Relaxed point defects in SrCa2Ti2O7 (Cmc21)

Each is one defect in a periodic cell, named by the atoms that it adds and removes. Nearby atoms may have rearranged, and its site needn't be the most stable one. Unless it was free, the lattice is the bulk crystal's, which may come from another functional.

One O vacancy (Ca16O55Sr8Ti16, charge +2), relaxed in r2SCAN:
95
Lattice="0 11.0458 0 -9.7035 2.7615 -5.4715 -9.7035 -2.7615 5.4715" pbc="T T T"
O -9.668 7.022 -5.357
Sr -9.703 9.653 -5.443
O -9.675 12.662 -5.394
O -11.888 2.731 -4.074
O -7.32 2.804 -4.069
O -11.552 5.472 -4.143
O -11.873 8.226 -4.06
O -7.566 8.279 -4.099
O -11.526 11.018 -4.124
O -7.845 11.067 -4.081
O -7.558 5.483 -4.017
O -9.678 3.881 -2.793
O -13.639 4.479 -2.81
O -9.724 9.486 -2.761
O -13.61 9.939 -2.801
Ca -13.323 12.3 -2.763
Ti -11.846 4.147 -2.718
Ti -7.91 4.086 -2.725
Sr -9.73 6.924 -2.705
Ti -11.748 9.644 -2.713
Ti -7.76 9.677 -2.712
O -5.816 9.83 -2.702
Ca -6.083 12.235 -2.673
Sr -9.76 12.329 -2.736
Ca -13.332 6.838 -2.598
Ca -6.15 7.031 -2.609
O -11.923 2.781 -1.359
O -7.329 2.834 -1.392
O -11.494 5.514 -1.408
O -7.774 5.475 -1.403
O -11.59 11.07 -1.377
O -7.898 11.061 -1.386
O -11.837 8.315 -1.331
O -7.669 8.305 -1.345
Ca -15.811 1.502 -0.176
O -15.518 3.902 -0.192
O -3.893 3.9 -0.193
O -9.675 1.632 -0.106
O -13.59 6.581 -0.096
O -5.83 6.651 -0.082
O -15.511 9.347 -0.112
O -3.877 9.362 -0.051
O -5.819 1.045 -0.026
Ti -11.684 1.4 0.013
Ti -7.687 1.41 0.015
Ca -3.625 1.501 -0.026
Ti -17.392 4.14 0.032
Ti -1.994 4.128 0.039
Ti -11.721 6.899 0.038
Ti -7.724 6.91 0.043
Ca -15.806 6.992 0.036
Ca -3.606 6.981 0.026
O -9.712 7.056 -0.007
Ti -17.386 9.699 0.037
Sr -9.713 9.666 -0.006
Ca -6.106 9.749 -0.008
Ti -1.993 9.671 0.038
Ca -13.32 4.206 0.114
Sr -9.731 4.182 0.064
Ca -13.317 9.811 0.089
O -13.599 1.161 0.187
Ca -6.108 4.27 0.208
O -11.458 0.002 1.349
O -7.901 0.008 1.364
O -11.746 2.75 1.394
O -7.581 2.752 1.376
O -11.565 5.516 1.374
O -7.888 5.538 1.379
O -11.892 8.261 1.388
O -7.546 8.281 1.37
O -13.588 -1.031 2.708
Sr -9.675 1.389 2.747
O -9.697 3.972 2.704
O -13.599 4.275 2.73
O -5.84 4.424 2.697
O -9.713 9.425 2.696
Ti -11.68 9.651 2.743
Ti -7.743 9.665 2.728
O -5.834 -1.108 2.803
Ca -13.127 1.276 2.76
Ca -6.131 1.277 2.798
Ti -11.657 4.126 2.782
Ti -7.734 4.147 2.8
Ca -13.285 6.756 2.826
Ca -6.117 6.808 2.816
Sr -9.7 6.879 2.771
O -11.471 0.023 4.065
O -7.952 -0.026 4.124
O -11.719 2.782 4.148
O -7.636 2.758 4.117
O -11.498 5.54 4.089
O -7.92 5.511 4.133
O -11.828 8.317 4.128
O -7.617 8.276 4.106
Sr -9.742 -1.36 5.42

One Ca vacancy (Ca15O56Sr8Ti16, charge -2), loosely relaxed in r2SCAN:
95
Lattice="0 11.0458 0 -9.7035 2.7615 -5.4715 -9.7035 -2.7615 5.4715" pbc="T T T"
O -9.725 12.679 -5.45
O -11.488 5.43 -4.193
O -11.491 10.951 -4.201
O -7.927 10.988 -4.167
O -7.836 5.523 -4.09
O -11.909 2.637 -3.989
O -7.544 2.647 -3.99
O -11.872 8.185 -4.002
O -7.603 8.224 -4.05
O -9.716 3.921 -2.787
Ti -7.613 4.124 -2.756
O -13.581 4.446 -2.815
Sr -9.684 6.88 -2.771
O -5.824 9.946 -2.82
O -13.597 9.994 -2.809
Sr -9.676 12.429 -2.762
Ti -11.652 4.132 -2.704
O -9.717 9.415 -2.738
Ti -11.696 9.677 -2.682
Ti -7.729 9.653 -2.739
Ca -13.313 6.787 -2.636
Ca -6.098 6.821 -2.621
Ca -6.086 12.294 -2.594
Ca -13.363 1.299 -2.531
O -5.815 4.461 -2.461
O -11.482 5.606 -1.456
O -11.441 11.127 -1.472
O -7.972 5.568 -1.394
O -7.918 11.069 -1.425
O -7.606 2.813 -1.313
O -11.834 2.877 -1.264
O -7.543 8.331 -1.328
O -11.882 8.399 -1.262
O -15.518 4.185 -0.15
O -13.522 1.051 -0.119
O -5.818 1.076 -0.12
O -13.571 6.606 -0.085
O -5.826 6.605 -0.06
O -15.54 9.25 -0.113
O -3.88 9.336 -0.142
Sr -19.305 1.405 -0.015
Ti -11.737 1.377 0.048
Ti -7.746 1.39 0.037
O -9.681 1.615 0.013
O -3.882 3.826 -0.031
Ti -17.335 4.075 0.017
Ti -1.97 4.143 0.048
Sr -9.688 4.15 -0.04
Ca -6.098 4.233 0.013
O -0.024 4.329 0.013
Ti -11.698 6.918 0.042
Ti -7.729 6.898 0.017
O -9.716 7.158 0.005
Ti -17.342 9.691 0.024
Sr -9.692 9.693 -0.008
Ca -3.609 1.479 0.128
Ca -13.31 4.236 0.107
Ca -15.798 6.879 0.063
Ca -3.61 7.007 0.117
Ti -1.973 9.67 0.056
Ca -13.37 9.788 0.148
Ca -6.096 9.768 0.063
O -11.475 -0.078 1.29
O -7.926 -0.033 1.319
O -11.499 5.454 1.278
O -7.906 5.492 1.331
O -7.504 2.706 1.417
O -7.562 8.246 1.399
O -11.887 2.665 1.467
O -11.868 8.189 1.473
O -5.819 -1.051 2.506
O -13.596 -1.069 2.626
O -13.595 4.45 2.642
Sr -9.697 1.357 2.727
O -9.734 3.901 2.664
Sr -9.678 6.916 2.742
O -9.716 9.455 2.745
Ti -11.663 -1.385 2.782
Ti -7.628 -1.396 2.794
Ca -13.327 1.272 2.836
Ca -6.084 1.3 2.821
Ti -11.68 4.137 2.77
Ti -7.725 4.135 2.779
O -5.832 4.424 2.757
Ca -6.104 6.78 2.803
Ca -13.311 6.798 2.859
O -11.521 0.078 4.018
O -7.903 0.067 4.029
O -11.469 5.586 4.012
O -7.687 2.817 4.134
O -7.967 5.541 4.057
O -7.608 8.256 4.079
O -11.87 2.856 4.2
O -11.868 8.381 4.202
Sr -9.683 4.127 5.456

One Ti vacancy (Ca16O56Sr8Ti15, charge -4), relaxed in r2SCAN:
95
Lattice="0 11.0458 0 -9.7035 2.7615 -5.4715 -9.7035 -2.7615 5.4715" pbc="T T T"
Sr -9.613 4.172 -5.38
O -9.745 12.706 -5.439
O -11.538 5.463 -4.197
O -7.906 5.558 -4.227
O -7.955 10.915 -4.215
O -11.474 10.953 -4.205
O -7.493 2.518 -4.028
O -12.026 2.627 -3.993
O -11.913 8.191 -4.011
O -7.502 8.218 -4.013
O -13.676 4.539 -2.877
Sr -9.575 1.488 -2.76
O -9.945 3.897 -2.771
Sr -9.628 6.754 -2.787
O -13.586 9.988 -2.836
O -5.828 10.054 -2.798
Ti -11.739 4.108 -2.686
O -5.512 4.546 -2.739
Ca -6.123 6.691 -2.708
O -9.733 9.353 -2.736
Ti -11.649 9.658 -2.697
Ti -7.673 9.673 -2.726
Ca -6.115 1.38 -2.565
Ca -13.329 6.811 -2.64
Ca -13.355 12.294 -2.539
O -11.46 11.142 -1.474
O -7.968 11.088 -1.451
O -11.55 5.624 -1.449
O -7.907 5.702 -1.376
O -11.907 8.405 -1.252
O -7.518 8.416 -1.255
O -7.609 2.721 -1.217
O -12.011 2.855 -1.245
O -17.205 11.17 -1.232
O -2.197 11.152 -1.234
Ca -6.124 4.31 -0.53
Sr -9.586 4.165 -0.197
O -15.511 9.276 -0.159
O -3.888 9.297 -0.155
O -13.604 0.979 -0.051
O -5.822 0.997 -0.075
O -15.503 3.848 -0.099
O -3.892 3.829 -0.118
Ti -11.703 1.381 0.047
Ti -7.695 1.41 0.023
O -9.76 1.628 0.025
Ti -17.398 4.12 0.034
Ti -1.995 4.146 0.047
O -0.038 4.403 0.014
O -13.584 6.617 0.005
O -5.787 6.648 -0.029
Ti -11.668 6.903 0.034
Ti -7.678 6.894 -0.025
Ca -15.81 6.977 0.021
O -9.723 7.177 0.005
Ti -17.377 9.686 0.043
Sr -9.684 9.687 -0.046
Ca -3.597 6.994 0.117
Ca -6.09 9.728 0.13
Ti -1.992 9.67 0.059
Ca -3.646 1.499 0.154
Ca -13.318 4.273 0.164
Ca -13.33 9.713 0.176
Ca -15.826 1.443 0.577
O -11.426 5.436 1.245
O -11.478 -0.084 1.304
O -7.975 -0.129 1.303
O -7.883 5.428 1.289
O -7.537 2.617 1.512
O -11.9 2.669 1.45
O -11.847 8.176 1.495
O -7.564 8.179 1.523
O -5.815 -1.055 2.563
O -13.573 4.539 2.596
O -13.575 -1.108 2.665
Sr -9.665 1.385 2.701
O -9.732 3.893 2.702
Ti -7.665 4.153 2.728
Sr -9.671 6.874 2.674
Ti -11.64 -1.415 2.814
Ti -7.679 -1.388 2.776
Ca -13.173 1.229 2.824
Ti -11.667 4.158 2.755
Ca -6.091 6.801 2.845
O -9.718 9.387 2.79
Ca -6.105 1.279 2.865
O -5.821 4.465 2.89
Ca -13.336 6.835 2.862
O -11.447 0.064 4.038
O -7.94 0.104 3.995
O -11.46 5.615 3.997
O -7.997 5.597 3.989
O -11.876 2.873 4.181
O -7.605 2.873 4.187
Sr -9.68 4.15 5.4

One Ti vacancy (Ca16O56Sr8Ti15, charge -3, atomic moments summing to 0.8 μB), loosely relaxed in r2SCAN:
95
Lattice="0 11.0458 0 -9.7035 2.7615 -5.4715 -9.7035 -2.7615 5.4715" pbc="T T T"
Sr -9.609 4.177 -5.357
O -9.731 7.139 -5.446
O -9.732 12.708 -5.446
O -11.56 5.466 -4.199
O -7.854 5.566 -4.202
O -7.942 10.949 -4.191
O -11.471 10.958 -4.196
O -7.446 2.57 -4.061
O -12.013 2.633 -4.001
O -11.913 8.194 -4.019
O -7.512 8.241 -4.03
O -13.682 4.537 -2.887
Sr -9.574 1.512 -2.761
O -9.954 3.927 -2.771
Sr -9.634 6.731 -2.772
O -13.578 9.983 -2.825
O -5.833 10.016 -2.771
Ti -11.755 4.107 -2.687
O -5.606 4.552 -2.739
Ca -6.173 6.791 -2.669
O -9.731 9.346 -2.739
Ti -11.654 9.66 -2.698
Ti -7.699 9.687 -2.722
Ca -6.113 1.348 -2.585
Ca -13.321 6.812 -2.641
Ca -13.339 12.289 -2.559
O -11.461 11.137 -1.461
O -11.571 5.615 -1.436
O -7.866 5.685 -1.366
O -7.976 11.09 -1.441
O -11.903 8.393 -1.251
O -7.533 8.402 -1.267
O -7.555 2.736 -1.229
O -12.001 2.848 -1.249
Ca -6.161 4.305 -0.276
O -3.91 3.848 -0.162
Sr -9.59 4.177 -0.203
O -15.51 9.277 -0.167
O -5.818 0.986 -0.078
O -15.499 3.858 -0.128
O -3.881 9.299 -0.15
O -13.615 1.005 -0.033
Ti -11.687 1.381 0.045
Ti -7.681 1.418 0.006
O -9.748 1.649 0.018
Ti -17.394 4.127 0.04
Ti -1.988 4.146 0.048
O -13.595 6.612 0.028
O -5.789 6.651 -0.014
Ti -11.692 6.903 0.035
Ti -7.692 6.901 -0.013
Ca -15.813 6.985 0.018
O -9.722 7.142 0.003
Ti -17.372 9.696 0.046
Sr -9.687 9.677 -0.039
Ca -3.646 1.501 0.131
Ca -3.595 6.991 0.095
Ca -6.084 9.728 0.12
Ti -1.99 9.669 0.057
Ca -13.32 4.257 0.169
Ca -13.331 9.732 0.167
Ca -15.85 1.469 0.345
O -11.476 -0.079 1.307
O -7.97 -0.107 1.312
O -11.464 5.432 1.271
O -7.874 5.429 1.291
O -11.9 2.651 1.464
O -7.498 2.651 1.479
O -11.846 8.181 1.49
O -7.576 8.192 1.507
O -5.814 -1.067 2.589
O -13.606 4.446 2.635
O -13.583 -1.08 2.657
Sr -9.654 1.373 2.701
O -9.727 3.884 2.693
Ti -7.667 4.154 2.736
Sr -9.674 6.872 2.685
Ti -7.686 -1.382 2.762
Ca -13.163 1.209 2.842
Ca -6.106 1.278 2.85
Ti -11.642 4.135 2.753
Ca -13.334 6.794 2.848
Ca -6.086 6.809 2.837
O -9.72 9.394 2.784
Ti -11.641 9.625 2.81
O -5.816 4.466 2.858
O -11.457 0.07 4.026
O -7.924 0.076 4.021
O -11.469 5.593 4.004
O -7.989 5.585 4
O -11.847 2.854 4.182
O -7.609 2.86 4.171
O -11.901 8.377 4.222
O -7.495 8.395 4.214
Sr -9.674 4.149 5.424

One interstitial O atom (Ca16O57Sr8Ti16, charge -2), loosely relaxed in r2SCAN:
97
Lattice="0 11.0458 0 -9.7035 2.7615 -5.4715 -9.7035 -2.7615 5.4715" pbc="T T T"
Sr -9.714 4.166 -5.369
Sr -9.724 9.66 -5.414
O -9.688 12.693 -5.358
O -7.966 5.538 -4.162
O -11.91 2.739 -4.061
O -11.488 5.524 -4.095
O -11.731 8.319 -4.081
O -7.633 8.284 -4.077
O -7.879 11.044 -4.056
O -7.338 2.759 -4.029
O -11.472 11.043 -4.048
O -13.686 4.476 -2.888
O -13.581 9.904 -2.758
Sr -9.693 1.465 -2.701
O -9.884 3.983 -2.668
Ti -11.727 4.117 -2.704
Ti -7.011 4.119 -2.67
Ca -13.337 6.81 -2.718
Sr -9.671 6.755 -2.728
Ca -6.076 7.08 -2.735
O -9.704 9.37 -2.658
Ti -11.676 9.652 -2.677
Ti -7.781 9.669 -2.674
Ca -13.337 12.283 -2.712
O -5.868 9.837 -2.604
Ca -6.107 12.242 -2.519
O -5.583 3.316 -1.772
O -7.559 5.478 -1.411
O -11.465 11.041 -1.355
O -7.888 2.678 -1.299
O -11.993 2.761 -1.318
O -11.711 5.522 -1.333
O -11.888 8.283 -1.311
O -7.566 8.267 -1.284
O -7.996 11.008 -1.33
O -15.573 4.047 -0.212
O -9.674 6.949 -0.166
O -15.564 9.266 -0.19
O -13.626 0.931 -0.102
Ca -15.785 1.58 -0.142
Sr -9.696 4.137 -0.069
O -5.912 1.015 0.014
Ti -11.763 1.373 0.028
Ti -7.8 1.412 0.028
Ti -17.486 4.122 0.04
Ca -15.853 6.947 -0.026
Ti -11.683 6.876 0.039
Ti -7.704 6.871 0.034
Sr -9.75 9.618 0.026
Ti -2.031 9.662 0.049
O -9.825 1.568 0.13
Ti -2.06 4.158 0.054
Ca -13.351 4.279 0.115
O -3.904 9.322 0.126
Ti -17.392 9.702 0.052
Ca -13.359 9.658 0.06
Ca -6.14 9.727 0.091
Ca -3.702 1.553 0.176
O -13.602 6.717 0.223
Ca -3.609 6.983 0.154
Ca -6.099 4.226 0.273
O -5.821 6.673 0.266
O -3.9 3.968 0.409
O -8.007 -0.088 1.369
O -11.592 -0.032 1.418
O -11.996 2.74 1.4
O -11.454 5.488 1.37
O -7.982 5.452 1.356
O -11.575 8.226 1.397
O -7.741 8.214 1.444
O -7.605 2.698 1.456
O -15.305 2.263 1.973
O -13.604 9.55 2.468
O -5.87 -1.134 2.716
Ca -13.43 1.218 2.665
O -13.583 4.619 2.701
Ca -13.335 6.933 2.69
Ti -7.795 -1.376 2.753
Sr -9.783 1.335 2.76
Ca -6.162 1.301 2.808
O -9.797 3.865 2.756
Ti -11.76 4.135 2.778
Ti -7.83 4.133 2.818
O -5.898 4.411 2.84
Ca -6.126 6.796 2.799
Sr -9.741 6.907 2.787
Ti -11.743 9.634 2.783
O -9.765 9.504 2.905
O -11.805 -0.017 4.134
O -7.914 0.038 4.07
O -12.039 2.751 4.124
O -8.037 5.56 4.108
O -7.721 2.838 4.164
O -11.487 5.51 4.165
O -11.897 8.258 4.164
O -7.595 8.324 4.181
O -9.784 1.568 5.385

One interstitial O atom (Ca16O57Sr8Ti16, charge -1, atomic moments summing to 0.9 μB), loosely relaxed in r2SCAN:
97
Lattice="0 11.0458 0 -9.7035 2.7615 -5.4715 -9.7035 -2.7615 5.4715" pbc="T T T"
Sr -9.716 4.155 -5.411
Sr -9.733 9.66 -5.418
O -9.71 12.658 -5.428
O -7.495 2.738 -4.05
O -11.824 2.753 -4.068
O -11.468 5.518 -4.077
O -7.994 5.512 -4.122
O -11.789 8.306 -4.087
O -7.591 8.26 -4.056
O -11.477 11.042 -4.056
O -7.897 11.024 -4.071
O -13.609 4.402 -2.811
O -13.589 9.943 -2.768
Sr -9.705 1.425 -2.704
O -9.738 3.987 -2.694
Ti -11.643 4.127 -2.708
Ti -7.444 4.137 -2.696
Ca -13.332 6.772 -2.741
Sr -9.692 6.823 -2.708
O -9.712 9.387 -2.683
Ti -11.695 9.651 -2.681
Ti -7.774 9.671 -2.678
Ca -13.326 12.325 -2.711
Ca -6.087 7.022 -2.642
O -5.865 9.882 -2.598
Ca -6.117 12.288 -2.589
O -5.753 3.492 -1.923
O -7.739 5.504 -1.384
O -7.891 2.704 -1.307
O -11.861 2.756 -1.327
O -11.612 5.515 -1.332
O -11.904 8.274 -1.327
O -7.587 8.289 -1.281
O -11.478 11.024 -1.343
O -7.991 11.025 -1.33
O -15.567 3.929 -0.162
O -13.606 0.998 -0.073
O -5.882 1.087 -0.051
Ca -15.797 1.516 -0.107
O -9.693 7.03 -0.073
O -15.563 9.314 -0.127
Ti -11.723 1.373 0.03
Ti -7.779 1.402 0.037
Sr -9.702 4.133 -0.009
Ti -2.053 4.153 0.047
Ti -11.702 6.883 0.035
Ca -15.839 6.972 -0.006
Sr -9.742 9.645 0.046
Ti -17.426 9.678 0.037
Ti -2.019 9.655 0.046
Ca -6.128 9.77 0.047
O -9.787 1.556 0.149
Ti -17.464 4.123 0.057
Ca -13.345 4.259 0.059
O -5.825 6.637 0.108
Ti -7.726 6.896 0.052
Ca -3.619 7.016 0.143
Ca -13.35 9.705 0.061
Ca -3.655 1.491 0.181
Ca -6.106 4.246 0.226
O -13.603 6.657 0.19
O -3.902 9.37 0.162
O -3.901 3.869 0.359
O -7.933 -0.059 1.377
O -11.569 -0.018 1.419
O -11.976 2.744 1.394
O -7.577 2.713 1.444
O -11.465 5.494 1.383
O -7.952 5.478 1.388
O -11.685 8.241 1.395
O -7.643 8.235 1.436
O -15.441 2.138 2.101
O -13.611 9.722 2.517
Ca -13.382 1.189 2.645
O -13.599 4.569 2.691
Ca -13.344 6.885 2.683
Ti -7.757 -1.382 2.762
O -5.855 -1.106 2.785
Sr -9.761 1.326 2.775
Ca -6.123 1.293 2.834
O -9.777 3.865 2.77
Ti -11.767 4.125 2.772
Ti -7.8 4.117 2.811
O -5.875 4.404 2.85
Ca -6.115 6.776 2.805
Sr -9.74 6.892 2.78
O -9.75 9.48 2.832
Ti -11.737 9.628 2.778
O -11.724 -0.022 4.141
O -7.938 0.009 4.102
O -12.036 2.733 4.122
O -8.003 5.527 4.12
O -11.916 8.262 4.149
O -7.597 8.293 4.15
O -7.665 2.796 4.169
O -11.532 5.5 4.16
O -9.767 1.583 5.418

One interstitial Sr atom (Ca16O56Sr9Ti16, charge +2), loosely relaxed in r2SCAN:
97
Lattice="0 11.0458 0 -9.7035 2.7615 -5.4715 -9.7035 -2.7615 5.4715" pbc="T T T"
Sr -9.669 4.154 -5.436
Sr -9.7 9.588 -5.418
O -7.876 5.452 -4.09
O -11.804 8.284 -4.105
O -11.424 10.999 -4.063
O -7.939 10.959 -4.133
O -11.571 2.687 -3.998
O -7.559 2.682 -4.005
O -11.456 5.485 -4.019
O -7.716 8.171 -4.031
Ca -6.153 11.996 -3.049
O -5.816 9.756 -2.908
O -5.684 4.429 -2.832
Ca -6.077 6.835 -2.756
Ti -7.651 4.12 -2.666
Ca -13.299 6.739 -2.726
Sr -9.688 6.849 -2.692
Ti -11.693 9.602 -2.691
Ti -7.764 9.599 -2.686
O -13.547 9.981 -2.692
Ca -13.258 12.334 -2.677
Sr -9.661 12.392 -2.74
O -9.566 3.946 -2.562
Ti -11.566 4.129 -2.627
O -13.516 4.297 -2.635
O -9.69 9.398 -2.628
O -11.734 2.708 -1.366
Ca -4.999 2.814 -1.375
O -11.879 8.209 -1.382
O -7.814 11.061 -1.417
O -7.28 2.846 -1.26
O -11.462 5.458 -1.266
O -7.716 5.563 -1.32
O -7.49 8.312 -1.287
O -11.464 10.99 -1.312
O -5.772 1.036 -0.068
Ti -11.545 1.364 -0.051
O -9.595 1.591 -0.077
O -13.517 1.197 0.019
Ti -7.645 1.382 0.033
O -15.527 3.887 0.046
Ti -2.02 4.136 0.003
Ca -13.27 4.176 -0.009
Ca -15.78 6.924 0.028
Ti -11.695 6.907 0.038
Ti -7.747 6.953 0.048
O -9.672 7.112 -0.042
O -15.525 9.324 0.021
Ti -17.435 9.65 -0.001
Ca -13.296 9.802 0.041
Ca -15.776 1.459 0.094
Ti -17.412 4.107 0.058
Sr -9.662 4.162 0.083
O -13.543 6.547 0.081
Ca -3.578 7.018 0.109
Ti -1.904 9.589 0.054
Sr -9.676 9.672 0.058
Ca -6.077 9.699 0.115
O -3.817 9.476 0.199
Sr -3.483 1.183 0.316
O -3.993 3.87 0.311
O -5.808 6.772 0.294
Ca -6.176 4.513 0.459
O -11.654 2.844 1.298
O -11.781 8.338 1.337
O -7.863 0.004 1.371
O -11.451 0.071 1.417
O -7.536 2.737 1.44
O -7.957 5.532 1.442
O -11.417 5.596 1.48
O -7.706 8.31 1.452
Ca -13.132 1.515 2.354
O -13.675 -1.121 2.511
O -13.542 4.353 2.633
O -5.807 -1.112 2.708
Ca -13.277 6.759 2.682
Ti -11.7 -1.398 2.771
Ti -7.668 -1.371 2.789
Sr -9.666 1.335 2.768
O -9.688 3.881 2.85
Ti -11.656 4.151 2.752
O -5.831 4.433 2.819
Ca -6.078 6.843 2.808
Sr -9.693 6.954 2.777
Ca -6.089 1.293 2.864
Ti -7.769 4.126 2.851
O -9.765 9.565 2.862
O -7.847 0.015 4.117
O -11.929 2.692 4.09
O -7.916 5.538 4.121
O -11.845 8.211 4.067
O -11.845 -0.042 4.159
O -7.582 2.764 4.196
O -11.545 5.448 4.187
O -7.531 8.317 4.172
O -9.785 1.462 5.408
O -9.669 7.113 5.425

One interstitial Ca atom (Ca17O56Sr8Ti16, charge +2), loosely relaxed in r2SCAN:
97
Lattice="0 11.0458 0 -9.7035 2.7615 -5.4715 -9.7035 -2.7615 5.4715" pbc="T T T"
Sr -9.699 9.673 -5.469
O -7.597 2.755 -4.154
O -11.394 5.457 -4.182
O -11.623 2.666 -4.121
O -7.953 5.48 -4.127
O -11.78 8.23 -4.101
O -7.777 8.233 -4.078
O -11.506 10.99 -4.124
O -7.905 10.987 -4.092
Ca -13.209 6.514 -3.16
O -13.548 4.251 -3.029
O -13.69 9.923 -2.868
Ca -13.287 12.339 -2.859
Ti -11.632 4.065 -2.756
Ti -7.684 4.093 -2.756
O -5.828 4.446 -2.759
Sr -9.705 6.852 -2.803
Ca -6.064 12.257 -2.778
Sr -9.69 12.379 -2.766
Ca -6.099 6.819 -2.748
Ti -11.748 9.633 -2.724
Ti -7.824 9.642 -2.685
O -5.86 9.8 -2.724
O -9.703 3.899 -2.648
O -9.807 9.458 -2.608
O -7.495 2.698 -1.431
O -11.932 2.757 -1.376
O -11.66 5.517 -1.431
O -7.9 5.469 -1.366
O -7.646 8.223 -1.431
Ca -14.473 8.279 -1.39
O -12.153 8.288 -1.368
O -11.671 11.046 -1.35
O -7.895 10.985 -1.34
O -9.798 7.09 -0.164
Ca -3.582 1.42 -0.064
O -9.705 1.583 -0.133
O -3.821 3.828 -0.071
Ti -1.883 4.119 -0.076
O -5.854 6.73 -0.058
Ti -7.827 6.881 -0.102
Ti -17.332 9.646 -0.051
Ca -6.097 9.699 -0.064
O -5.828 1.039 0.022
Sr -19.356 1.301 -0.006
Ti -11.636 1.427 -0.013
Ti -7.688 1.387 -0.034
Ti -17.399 4.097 -0.019
Sr -9.689 4.15 0.008
Ca -6.067 4.274 -0.033
Ti -11.747 6.9 -0.04
Ca -3.588 6.963 -0.009
O -3.838 9.406 0
Ti -1.972 9.622 -0.025
Sr -9.708 9.684 0.031
Ca -15.776 1.489 0.1
Ca -13.289 4.203 0.084
O -13.686 6.613 0.08
O -15.52 3.933 0.228
O -13.552 1.235 0.274
O -15.375 9.396 0.312
Ca -15.924 6.739 0.391
Ca -13.191 10.01 0.384
O -7.744 8.357 1.239
O -7.61 2.797 1.299
O -11.505 5.54 1.336
O -11.406 0.022 1.398
O -7.961 0.062 1.403
O -11.625 2.813 1.362
O -7.921 5.599 1.367
O -11.781 8.296 1.35
Ca -6.216 7.049 2.279
O -5.679 4.395 2.364
O -5.813 -1.188 2.496
Ca -6.073 1.235 2.552
Sr -9.655 1.431 2.708
Ti -11.679 4.147 2.732
Ti -7.622 4.125 2.728
O -13.541 4.376 2.69
Ca -13.29 6.807 2.712
Sr -9.708 6.869 2.699
Ti -7.691 9.674 2.695
Ti -11.585 -1.399 2.781
O -13.521 -1.111 2.782
Ca -13.288 1.307 2.754
O -9.654 9.422 2.821
O -9.555 4.054 2.856
O -7.405 8.221 4.041
O -11.431 -0.009 4.079
O -7.741 -0.05 4.115
O -7.389 2.728 4.057
O -11.792 2.767 4.08
O -11.516 5.513 4.078
O -7.356 5.465 4.121
O -11.78 8.258 4.108
O -9.659 1.591 5.335
O -9.554 6.947 5.314

One interstitial Ti atom (Ca16O56Sr8Ti17, charge +4), loosely relaxed in r2SCAN:
97
Lattice="0 11.0458 0 -9.7035 2.7615 -5.4715 -9.7035 -2.7615 5.4715" pbc="T T T"
Sr -9.673 9.714 -5.438
O -9.686 12.514 -5.445
O -11.832 2.791 -4.128
O -7.602 2.775 -4.091
O -8.009 5.513 -4.092
O -11.89 8.292 -4.114
O -7.617 8.257 -4.071
O -7.871 11.037 -4.093
O -11.578 11.058 -4.079
O -11.5 5.558 -4.049
O -13.856 4.669 -2.934
Ti -7.697 4.153 -2.758
O -9.704 9.561 -2.75
O -5.821 9.872 -2.771
Ca -13.306 12.286 -2.828
Ca -6.094 12.312 -2.785
Sr -9.69 12.366 -2.752
O -9.767 3.872 -2.668
Ti -11.575 4.139 -2.743
O -5.851 4.502 -2.704
Ca -6.111 6.908 -2.683
Sr -9.695 6.957 -2.687
Ti -11.669 9.673 -2.731
Ti -7.709 9.671 -2.721
O -13.577 9.874 -2.626
Ca -13.139 6.988 -2.518
O -12.073 2.788 -1.398
O -7.973 5.586 -1.409
O -7.519 2.807 -1.326
O -11.571 5.493 -1.347
O -11.689 8.315 -1.336
O -7.677 8.355 -1.333
O -11.519 11.102 -1.348
O -7.764 11.104 -1.341
Ca -6.2 4.599 -0.297
Ca -3.446 1.235 -0.243
O -13.576 6.677 -0.062
O -5.822 6.789 -0.13
Ca -13.294 9.74 -0.073
Ca -15.805 1.384 -0.031
Ti -11.793 1.419 -0.025
Ti -7.782 1.407 0.003
O -9.633 1.631 0.027
O -15.562 3.789 0.009
Ti -1.878 4.128 0.018
Sr -9.729 4.206 0.023
O -0.066 4.411 -0.032
Ti -7.793 6.969 0.011
Ca -3.581 7.06 0.031
O -3.866 9.475 -0.046
Ti -1.938 9.644 -0.011
Ti -17.373 9.654 0.015
Sr -9.719 9.699 -0.017
Ca -6.109 9.755 0.015
Ti -17.417 4.119 0.064
Ca -13.323 4.286 0.084
Ti -11.684 6.907 0.07
Ca -15.805 6.997 0.11
O -9.704 7.103 0.057
O -15.508 9.426 0.111
O -13.593 1.063 0.18
O -5.677 1.193 0.239
O -4.13 3.569 0.183
O -11.778 2.798 1.342
O -7.835 5.502 1.337
O -11.871 8.317 1.339
O -11.493 0.018 1.392
O -7.837 -0.011 1.403
O -7.3 2.716 1.412
Ti -5.248 2.732 1.355
O -11.499 5.557 1.422
O -7.558 8.268 1.388
O -5.668 4.317 2.431
O -13.589 4.459 2.629
Ca -13.328 1.215 2.661
Sr -9.732 1.322 2.742
O -9.614 3.89 2.724
Ca -6.099 6.785 2.692
O -9.7 9.449 2.696
Ti -7.776 9.591 2.74
Ti -11.665 9.659 2.671
O -13.565 -1.181 2.844
Ti -11.782 4.1 2.761
Ti -7.758 4.103 2.758
Ca -13.29 6.838 2.776
Sr -9.695 6.856 2.777
O -5.832 -1.244 2.907
Ca -6.238 0.951 3.08
O -11.688 8.188 4.033
O -12.032 2.676 4.095
O -7.508 2.736 4.125
O -7.716 5.467 4.087
O -7.65 8.216 4.11
O -11.527 -0.037 4.162
O -7.977 -0.05 4.161
O -11.509 5.415 4.152
Sr -9.693 -1.448 5.453
